Relaxed structures: amorphous C72H28 at 1.817 g/cm³

A learned potential made each cell by melting and quenching, and DFT then relaxed it at 0 K.

A cell of the glass, at a fixed density (C88H34), relaxed in r2SCAN+rVV10:
122
Lattice="9.9909 0 0 0 9.9909 0 0 0 9.9909" pbc="T T T"
H 4.475 7.259 0.144
C 4.748 8.312 0.225
C 7.641 0.981 0.257
C 7.988 9.613 0.399
H 6.148 5.076 0.495
C 8.354 6.838 0.828
C 2.8 9.743 0.793
C 2.643 1.144 0.919
C 7.113 3.281 0.939
C 8.19 5.359 0.971
C 7.494 1.976 1.343
H 4.956 8.492 1.278
C 3.382 3.641 1.357
C 6.773 4.795 1.351
H 2.383 7.802 1.486
C 2.22 8.859 1.631
H 4.201 3.006 1.716
H 8.909 4.988 1.717
C 8.237 9.099 1.705
C 8.367 7.693 1.895
C 1.912 1.701 2.025
C 3.556 5.052 1.957
C 2.049 3.139 2.058
H 6.562 6.576 2.4
C 2.338 5.327 2.538
C 6.099 5.592 2.475
C 4.597 5.862 2.466
H 4.168 9.63 2.539
C 8.048 1.418 2.601
C 1.415 4.23 2.619
C 8.285 0.016 2.73
H 5.572 3.259 2.938
H 8.413 7.313 2.912
C 1.843 9.382 2.91
C 1.401 0.791 2.967
H 4.164 2.008 3.264
C 1.953 6.391 3.336
C 4.28 6.979 3.327
C 0.344 4.735 3.433
C 4.725 9.948 3.4
C 8.54 2.172 3.647
C 2.91 7.361 3.643
H 9.44 4.211 3.697
H 8.53 9.651 3.724
C 4.767 1.274 3.773
C 6.24 5.029 3.831
H 8.088 3.135 3.857
C 5.825 3.746 3.863
C 0.626 6.029 3.872
C 5.389 7.642 4.041
C 2.334 8.7 4.013
C 0.765 1.091 4.241
C 5.422 9.039 4.171
C 9.575 1.725 4.522
H 9.789 7.864 4.711
C 5.596 1.653 4.818
C 9.852 6.785 4.846
C 6.375 7.129 4.932
C 5.899 3.015 5.011
C 6.506 5.711 5.035
C 6.26 9.389 5.244
C 1.729 0.734 5.309
H 3.226 3.629 5.313
H 3.59 6.016 5.323
C 2.444 9.399 5.327
H 3.506 9.647 5.442
C 6.324 0.735 5.603
H 9.385 1.939 5.569
H 9.978 4.217 5.558
C 6.924 8.214 5.727
H 1.583 2.688 5.865
C 9.364 6.248 6.018
C 2.078 1.756 6.089
C 6.498 3.573 6.164
C 6.675 4.955 6.197
C 3.355 4.107 6.279
C 3.574 5.503 6.269
H 2.017 7.478 6.265
C 9.667 4.877 6.351
C 2.135 8.517 6.578
C 6.913 1.251 6.75
C 7.821 8.151 6.836
H 4.016 1.414 6.898
H 0.078 2.458 6.884
H 1.196 8.818 7.049
C 6.887 2.618 7.137
H 6.927 5.438 7.133
C 8.69 7.029 7.067
C 3.056 1.857 7.217
C 3.318 3.338 7.415
C 3.874 6.164 7.402
C 3.322 8.609 7.494
C 9.681 4.381 7.603
C 4.2 7.569 7.562
H 0.624 0.553 7.707
C 7.321 0.453 7.846
C 0.059 3.014 7.8
C 7.731 9.117 7.935
H 5.106 7.721 8.13
C 8.83 6.605 8.396
C 2.627 1.068 8.49
C 7.221 2.664 8.508
C 3.342 9.677 8.511
C 1.045 0.96 8.627
C 3.499 3.954 8.685
C 3.903 5.398 8.706
C 9.383 5.25 8.754
C 7.36 1.335 8.946
C 0.457 2.315 8.869
H 4.924 5.484 9.118
C 8.073 8.73 9.272
H 0.821 0.261 9.437
H 0.307 5.37 9.368
H 3.273 5.928 9.434
C 7.5 3.61 9.521
C 8.395 7.377 9.49
C 8.347 4.68 9.647
H 5.681 8.468 9.679
C 2.983 1.855 9.766
C 3.693 9.261 9.758
H 0.477 2.735 9.874
C 3.287 3.225 9.852

A cell of the glass, at a fixed density (C87H34), relaxed in r2SCAN+rVV10:
121
Lattice="9.9541 0 0 0 9.9541 0 0 0 9.9541" pbc="T T T"
C 4.82 2.816 0.024
C 9.875 2.984 0.055
H 7.456 6.835 0.097
H 4.873 6.433 0.185
C 3.342 2.922 0.265
H 9.059 5.062 0.326
C 5.096 7.477 0.39
H 1.65 5.024 0.588
C 5.889 0.162 0.727
H 6.743 3.346 0.687
C 2.33 0.676 0.879
H 6.197 1.172 0.941
C 5.673 3.416 0.866
C 1.296 9.587 0.852
C 7.569 6.359 1.064
C 0.363 3.415 1.24
C 8.444 5.307 1.175
C 1.561 4.304 1.419
C 5.849 7.813 1.501
C 2.919 3.598 1.588
C 6.105 9.178 1.705
H 2.906 0.748 1.803
C 5.229 4.319 1.859
H 9.646 8.731 1.906
C 0.661 9.229 2.017
H 9.131 1.284 2.1
C 3.931 4.594 2.103
C 6.798 6.816 2.124
C 8.482 4.561 2.326
H 2.804 2.832 2.374
H 5.968 4.881 2.369
C 9.471 3.445 2.502
C 1.336 4.959 2.745
C 8.826 2.041 2.824
C 3.559 5.742 2.879
C 6.529 9.541 3.089
C 2.264 5.955 3.226
H 4.333 6.436 3.183
H 7.565 9.231 3.303
C 6.313 1.019 3.422
C 7.343 1.951 3.392
C 7.026 6.21 3.421
C 1.133 9.358 3.399
C 0.435 4.293 3.487
C 7.76 4.968 3.473
H 0.649 7.097 3.867
C 2.24 8.491 3.935
C 5.522 8.89 4.029
C 5.036 1.146 4.132
H 4.88 3.295 4.096
C 1.703 7.035 4.145
C 8.821 1.659 4.238
C 4.463 9.816 4.339
C 0.393 9.701 4.525
C 4.573 2.395 4.619
C 7.633 4.106 4.591
C 7.759 2.621 4.688
C 6.429 6.598 4.654
C 5.635 7.754 4.751
C 3.206 9.047 4.775
C 9.156 0.47 4.852
H 1.125 2.321 4.875
C 0.517 4.378 4.957
H 3.16 4.582 5.395
H 0.804 9.286 5.448
C 1.022 3.223 5.471
H 4.921 7.664 5.549
C 1.693 6.537 5.607
C 3.769 2.516 5.723
C 6.796 4.433 5.662
H 7.776 9.004 5.652
C 6.394 5.749 5.786
C 0.77 5.541 5.904
C 7.101 2.204 5.953
C 8.291 9.93 5.999
C 3.203 8.439 6.08
C 3.253 3.853 6.2
C 7.243 0.941 6.415
C 6.392 3.315 6.459
C 2.633 7.215 6.476
C 3.402 1.561 6.714
C 1.809 3.332 6.737
C 5.903 6.329 7.059
H 0.239 7.789 7.069
C 3.829 9.059 7.216
H 6.648 0.609 7.25
C 4.235 4.398 7.323
C 0.194 5.142 7.252
C 9.003 9.563 7.336
H 9.918 0.207 7.376
C 4.148 0.469 7.372
C 2.308 2.093 7.409
C 4.593 5.907 7.355
C 6.942 7.288 7.531
C 5.496 3.48 7.648
C 8.311 6.993 7.556
C 0.847 3.953 7.729
C 8.909 5.659 7.672
C 9.365 8.112 7.714
C 3.407 6.813 7.787
H 6.67 8.306 7.8
H 8.389 0.002 8.155
H 3.646 4.358 8.241
C 3.977 8.131 8.232
H 6.065 4.177 8.289
H 8.319 4.962 8.272
C 4.896 0.833 8.475
H 2.782 6.325 8.546
C 1.744 1.995 8.676
C 5.39 2.257 8.702
H 1.328 9.689 8.675
C 0.745 3.036 8.793
H 6.462 2.12 8.921
C 9.894 8.217 9.145
C 4.706 8.455 9.388
H 2.996 3.637 9.467
C 0.847 9.151 9.487
C 5.211 9.8 9.482
C 2.488 1.66 9.923
H 8.913 2.468 9.935
H 9.425 7.599 9.906

A cell of the glass, at a fixed density (C87H34), relaxed in r2SCAN+rVV10:
121
Lattice="9.9541 0 0 0 9.9541 0 0 0 9.9541" pbc="T T T"
H 8.239 4.153 0.148
C 4.477 8.964 0.272
C 5.854 9.36 0.344
C 2.35 7.111 0.414
C 1.374 0.309 0.557
C 7.691 3.316 0.578
C 1.207 6.225 0.594
H 2.396 0.265 0.905
H 2.943 3.359 1.001
C 6.839 9.125 1.039
H 9.357 9.608 1.127
H 5.327 2.894 1.177
C 3.386 7.124 1.382
C 4.266 8.183 1.398
C 0.463 9.614 1.357
H 8.391 7.078 1.717
C 4.644 2.387 1.84
C 3.31 2.692 1.767
C 1.143 5.454 1.766
H 5.851 6.589 1.759
C 7.811 3.235 2
H 0.413 3.513 1.966
H 4.9 8.333 2.255
C 7.413 8.884 2.314
C 3.459 6.16 2.414
C 1.026 8.905 2.428
C 0.17 4.451 2.488
H 2.098 9.056 2.521
H 8.078 5.259 2.557
C 2.289 5.465 2.606
C 5.139 1.376 2.717
C 2.404 2.173 2.709
H 1.351 2.384 2.665
C 8.059 7.52 2.668
C 8.58 4.319 2.753
C 5.862 6.38 2.826
C 6.533 1.146 2.861
C 7.441 2.24 2.899
C 7.143 9.813 3.259
C 4.575 6.036 3.36
C 7.044 6.646 3.413
C 0.521 8.059 3.38
C 4.204 0.817 3.651
C 2.868 1.372 3.708
C 9.177 7.605 3.658
C 0.736 4.473 3.896
C 2.029 4.958 3.891
H 1.269 7.697 4.079
H 9.101 1.85 4.278
C 8.136 2.381 4.287
C 8.425 3.946 4.307
H 7.512 9.625 4.255
C 4.252 5.769 4.691
C 4.307 9.936 4.769
C 2.217 0.915 4.887
C 9.778 4.219 4.912
C 2.877 5.413 4.933
C 7.453 6.331 4.865
C 8.806 7.157 4.93
H 5.157 9.333 5.03
C 7.461 4.802 5.114
H 1.241 1.237 5.23
H 5.329 2.839 5.235
H 5.962 7.797 5.167
H 0.691 9.169 5.209
C 7.289 1.873 5.427
C 3.094 0.069 5.534
C 6.346 6.954 5.752
C 6.191 2.766 5.913
C 5.114 6.009 5.942
H 7.941 9.813 6.012
C 7.252 0.688 6.124
C 9.54 7.566 6.086
C 0.564 8.569 6.092
C 2.317 5.551 6.17
C 6.794 4.136 6.286
C 0.09 4.206 6.289
H 4.448 6.644 6.533
H 3.446 8.365 6.691
C 1.359 4.721 6.769
C 2.908 9.318 6.823
H 2.865 6.132 6.889
C 6.135 0.69 7.045
C 5.59 4.905 6.959
C 6.738 7.61 7.078
C 1.513 8.75 7.124
C 5.821 2.106 7.274
C 9.202 3.527 7.296
H 8.948 5.918 7.293
C 7.798 3.525 7.354
C 9.169 6.98 7.411
C 5.591 8.303 7.627
C 5.292 9.632 7.59
H 6.039 5.539 7.732
C 4.495 2.471 7.814
C 7.876 7.655 7.784
C 1.999 4.187 7.894
C 4.583 4 7.978
C 3.811 9.937 8.019
C 0.075 2.693 8.146
H 4.84 7.651 8.07
C 7.007 2.697 8.199
C 1.503 2.953 8.217
C 3.569 1.528 8.275
C 1.389 8.002 8.298
C 3.291 4.654 8.491
H 3.388 5.741 8.495
C 0.283 7.111 8.471
C 2.215 1.851 8.735
H 7.878 8.255 8.693
C 9.841 1.562 8.933
H 5.221 4.076 8.865
H 8.908 1.115 9.236
C 3.528 8.988 9.202
C 2.437 8.056 9.291
C 1.167 1.083 9.366
H 3.234 4.391 9.549
C 7.01 2.523 9.583
H 9.299 5.609 9.632
C 0.19 6.287 9.561
H 6.356 1.731 9.938

A cell of the glass, at a fixed density (C88H34), relaxed in r2SCAN+rVV10:
122
Lattice="9.9909 0 0 0 9.9909 0 0 0 9.9909" pbc="T T T"
H 8.83 2.816 0.137
C 4.604 7.178 0.108
C 1.259 9.372 0.119
C 9.084 0.366 0.23
C 0.88 3.212 0.374
C 1.757 4.357 0.496
H 4.18 9.247 0.455
C 3.204 4.057 0.551
C 1.075 5.614 0.58
C 9.603 5.63 0.577
C 1.603 6.906 0.601
H 2.663 6.993 0.567
C 0.849 8.105 0.607
H 6.415 9.507 0.698
C 0.514 0.578 0.818
C 1.262 1.931 0.821
C 5.898 3.154 0.801
C 8.535 9.101 0.794
H 6.899 2.738 0.861
C 7.154 8.756 0.966
C 9.469 8.035 1.087
C 3.526 2.815 1.178
C 8.967 6.738 1.265
C 2.563 1.837 1.44
C 4.887 2.556 1.547
C 5.24 7.159 1.49
C 6.71 7.532 1.462
C 7.655 6.495 1.794
H 5.109 6.167 1.924
H 4.675 7.854 2.125
H 8.832 2.01 2.244
C 0.62 0.158 2.295
C 2.931 0.785 2.31
C 5.202 1.608 2.494
H 9.034 4.036 2.514
C 7.344 5.374 2.601
C 1.922 9.942 2.836
C 4.192 0.78 2.948
H 6.221 1.495 2.851
C 8.109 4.263 3.041
H 6.34 5.395 3.018
C 8.855 1.491 3.193
H 3.229 4.16 3.192
C 9.66 0.374 3.324
H 2.782 6.522 3.71
H 6.529 7.141 3.974
C 2.128 9.174 3.981
C 4.418 9.947 4.042
C 7.754 3.417 4.112
C 3.065 4.487 4.213
C 8.281 2.074 4.307
H 0.612 7.653 4.257
H 6.473 8.852 4.305
C 2.827 5.768 4.492
C 3.471 9.078 4.525
C 9.698 9.629 4.536
H 5.358 0.071 4.558
C 0.902 8.62 4.702
C 6.408 7.88 4.768
H 6.266 4.73 4.916
H 2.375 2.634 4.997
C 6.856 3.85 5.121
H 4.061 2.961 5.315
C 3.07 3.441 5.279
C 8.129 1.288 5.499
C 3.885 8.094 5.53
C 8.676 9.931 5.49
C 5.135 7.502 5.567
C 7.463 7.697 5.833
C 2.546 6.136 5.928
H 0.266 6.148 5.987
C 1.393 8.434 6.144
H 0.082 2.711 6.165
C 1.176 5.62 6.254
C 2.683 7.596 6.324
C 8.255 8.739 6.32
C 6.783 3.334 6.363
H 9.163 4.174 6.431
C 5.652 6.325 6.356
H 3.179 1.046 6.51
H 1.568 9.433 6.542
H 5.331 1.278 6.563
C 7.073 6.579 6.638
C 2.703 3.933 6.707
C 1.211 4.386 6.735
C 7.454 1.948 6.758
C 4.995 5.206 6.756
H 0.635 7.992 6.788
C 9.962 3.553 6.865
C 3.468 5.285 6.922
C 6.265 1.066 7.07
C 5.802 4.015 7.341
C 2.756 1.506 7.402
H 5.056 3.239 7.587
C 2.736 2.829 7.654
C 8.438 8.631 7.729
C 7.834 6.267 7.791
C 3.063 7.512 7.785
C 6.467 9.956 7.786
H 5.736 9.154 7.87
C 8.446 1.979 8.031
C 9.433 2.921 8.141
C 3.485 6.237 8.146
C 8.499 7.385 8.289
C 2.01 0.792 8.386
C 7.78 9.756 8.392
H 2.341 3.106 8.619
H 1.179 1.38 8.735
C 6.535 4.184 8.715
C 3.155 8.555 8.731
H 7.046 3.227 8.787
C 7.611 5.255 8.947
C 8.429 0.841 9.029
C 2.144 9.593 9.003
H 8.73 7.346 9.325
C 4.168 6.056 9.367
C 9.567 3.427 9.581
C 8.931 4.806 9.689
H 7.153 5.916 9.687
C 4.078 8.421 9.748
C 5.566 4.082 9.856
C 4.295 4.716 9.936

A cell of the glass, at a fixed density (C87H34), relaxed in r2SCAN+rVV10:
121
Lattice="9.9541 0 0 0 9.9541 0 0 0 9.9541" pbc="T T T"
H 2.205 7.059 0.118
C 4.321 5.672 0.448
C 0.176 9.315 0.397
H 2.407 9.355 0.441
C 0.172 5.54 0.465
C 7.965 6.929 0.486
C 3.657 1.661 0.63
C 8.438 1.771 0.648
C 5.373 4.755 0.629
C 5.262 9.659 0.633
C 7.446 2.785 0.662
C 1.986 3.608 0.653
H 5.392 7.572 0.849
C 9.254 6.477 1.024
C 1.175 4.744 1.233
C 7.421 7.984 1.171
C 4.349 0.585 1.338
H 0.485 1.596 1.337
H 3.736 6.016 1.294
C 5.953 8.418 1.261
C 2.75 2.529 1.375
C 9.466 1.844 1.738
C 9.788 9.047 1.659
C 7.108 3.551 1.801
C 5.991 4.353 1.866
H 9.517 2.873 2.099
H 1.678 7.884 2.142
C 8.467 8.428 2.18
C 9.437 7.204 2.323
H 5.744 8.421 2.334
C 0.688 8.17 2.5
C 3.945 0.275 2.646
H 9.326 1.191 2.601
C 1.315 5.042 2.634
C 2.403 2.118 2.664
H 7.753 3.487 2.666
H 3.423 4.752 2.701
H 7.492 0.924 3.076
H 4.903 5.683 3.142
H 1.618 2.649 3.188
C 5.565 4.833 3.238
H 4.366 9.368 3.152
C 2.917 0.955 3.275
C 2.59 5.034 3.318
C 9.215 6.259 3.393
C 0.247 5.309 3.55
H 0.731 8.503 3.537
C 7.831 8.825 3.49
H 6.825 2.625 3.705
H 6.464 5.24 3.701
C 7.314 0.118 3.774
C 5.095 3.725 4.233
C 5.963 2.671 4.338
C 8.231 6.507 4.329
C 7.508 7.733 4.351
C 2.324 0.452 4.531
C 2.934 5.939 4.52
H 3.983 6.204 4.531
H 1.279 7.339 4.703
C 2.738 4.462 4.768
C 0.284 4.607 4.794
C 6.433 0.333 4.865
H 1.53 1.077 4.959
C 3.919 3.644 5.047
C 5.746 1.564 5.143
C 2.648 9.304 5.17
C 1.453 4.043 5.317
C 8.042 5.55 5.336
C 2.1 6.951 5.296
C 6.492 7.881 5.302
C 9.021 4.55 5.521
C 5.942 9.158 5.529
C 2.92 8.143 5.785
H 0.343 9.087 5.936
C 3.824 2.722 6.126
C 4.782 1.666 6.172
C 6.942 5.682 6.21
H 1.621 6.469 6.15
C 6.116 6.812 6.173
C 1.389 3.211 6.449
C 8.875 3.565 6.522
H 8.549 9.034 6.541
C 4.916 9.26 6.487
C 4.106 8.039 6.64
C 9.6 9.186 6.761
C 0.093 2.884 6.941
C 4.889 6.865 6.926
C 4.608 0.55 7.043
C 2.654 2.749 7.036
C 6.715 4.66 7.14
C 7.58 3.561 7.19
H 8.134 0.906 7.339
H 1.958 5.352 7.574
H 0.038 2.174 7.753
H 2.292 9.563 7.788
C 4.738 5.902 7.994
C 0.08 9.462 8.002
C 5.715 4.887 8.137
C 7.34 2.648 8.23
C 7.92 1.412 8.272
H 9.716 4.852 8.333
C 1.607 5.939 8.416
C 4.447 0.698 8.483
C 2.756 2.544 8.452
C 1.448 9.532 8.454
H 9.515 6.555 8.627
H 1.167 3.884 8.697
H 5.866 9.048 8.656
C 0.187 5.694 8.883
C 3.714 1.7 9.15
C 3.906 6.116 9.144
C 2.528 6.571 9.159
H 8.375 8.843 9.214
C 5.248 9.741 9.221
C 1.9 3.348 9.251
C 9.175 9.587 9.254
C 8.481 0.953 9.447
C 6.826 3.178 9.421
C 5.928 4.25 9.382
H 7.462 6.408 9.63
C 1.503 9.41 9.804
